Relaxed structures from a DFT study of a free-standing (100) film of 6 cation layers cut from brookite (Pbca) TiO2; indexed on a 9.2 × 5.4 × 5.1 Å cell, with 1 × (O added as a peroxide) on each face per 28 Å² cell

They can include metastable forms, forms that only their symmetry keeps from distorting, and reference structures, such as a clean host or a free molecule. Many lattices were held, and may come from another functional. Learned potentials proposed many of the starting structures, and made any amorphous part.

A film (26 O and 12 Ti atoms), relaxed in r2SCAN+rVV10:
38
Lattice="5.1229 0 0 0 5.4414 0 0 0 28.2" pbc="T T F"
O 3.06 1.262 7.017
O 0.355 0.804 7.392
O 2.622 2.486 7.672
Ti 1.768 0.71 8.415
Ti 4.342 1.929 8.43
O 1.681 4.601 9.542
O 3.534 0.85 9.568
O 0.887 1.862 9.574
O 4.251 3.588 9.555
Ti 0.679 3.326 10.698
Ti 3.261 4.786 10.716
O 2.388 3.317 11.622
O 4.942 4.85 11.636
O 2.38 0.587 12.004
O 4.942 2.148 12.016
Ti 0.729 0.562 12.925
Ti 3.288 2.139 12.935
O 4.179 0.811 14.021
O 1.615 1.911 14.022
O 3.502 3.532 14.179
O 0.944 4.632 14.178
Ti 1.83 3.283 15.275
Ti 4.394 4.86 15.265
O 0.178 3.308 16.196
O 2.74 4.869 16.184
O 0.171 0.596 16.578
O 2.74 2.129 16.564
Ti 1.88 0.605 17.503
Ti 4.421 2.065 17.484
O 3.43 0.867 18.645
O 4.148 3.571 18.632
O 1.672 4.583 18.626
O 0.878 1.881 18.657
Ti 0.791 3.431 19.785
Ti 3.34 4.65 19.77
O 5.061 5.207 20.527
O 2.204 3.526 20.808
O 4.622 3.983 21.183
